Zr2OsSi2 (C2/m)

This crystal was modelled from Zr2FeSi2 (C2/m; itself a constructed crystal) by replacing Fe by Os.

How was it computed?
Structure relaxed by r2SCAN in a DFT program. Relaxed separately: the hybrid HSE06, PBEsol and the machine-learned potential MACE-MPA-0.

Computing times, on virtual CPUs of a shared AMD EPYC server
Method | k-points | One run
r2SCAN | 9×9×4 | 83 s on 1 CPU
PBEsol | 9×9×4 | 55 s on 1 CPU
r2SCAN+rVV10 | 9×9×4 | 2 min on 2 CPUs
HSE06 | 9×9×4 | 54 s on 8 CPUs
HSE03 | 9×9×4 | 48 s on 8 CPUs
MACE-MPA-0 | n/a | under 1 s on 1 CPU
One run is the wall time to compute the 10-atom cell from scratch, at fixed geometry with those k-points, plus any analysis of its bands, orbitals and charges, which differs between methods.

HSE06 tends to make a metal's bands too wide and its moments too large, so a GGA is often nearer to measurement. The density of states is a broadened average over interpolated bands, and can be 20% or more from the value at the Fermi level itself.

Where are the atoms?
The crystal is monoclinic (C2/m). Its primitive cell in fractional coordinates:
a, b, c = 5.42, 5.42, 9.547 Å; α, β, γ = 116.27°, 116.27°, 43.76°
Si 0.3592 0.3592 0.9284
Si 0.6408 0.6408 0.0716
Si 0.4838 0.4838 0.6218
Si 0.5162 0.5162 0.3782
Os 0.2756 0.2756 0.1264
Os 0.7244 0.7244 0.8736
Zr 0.0079 0.0079 0.1811
Zr 0.9921 0.9921 0.8189
Zr 0.1838 0.1838 0.6
Zr 0.8162 0.8162 0.4

What is known of its stability?
At 0 K, PBEsol finds no imaginary vibration at the zone centre.

What does the calculation predict?
Property | r2SCAN | HSE06 | PBEsol | MACE-MPA-0
Formation energy (eV/atom) | −0.914 | −0.979 | −0.903 | −0.861
Volume per atom (Å³) | 17.05 | 16.89 | 16.74 | 17.13
Bulk modulus (GPa) | 177 | 183 | 180 | 179
Density of states at E_F (states/eV per atom) | 0.39 | 0.24 | 0.45 | n/a
Shear modulus (GPa) | 103 | 113 | 100 | 92
Debye temperature from elasticity (K) | 452 | 471 | 445 | 428
Highest phonon at Γ (cm⁻¹) | n/a | 459 | 449 | 437

It has no band gap in r2SCAN, and the states at the Fermi level are mainly Zr d and Os d. It has none in HSE06 or HSE03 either.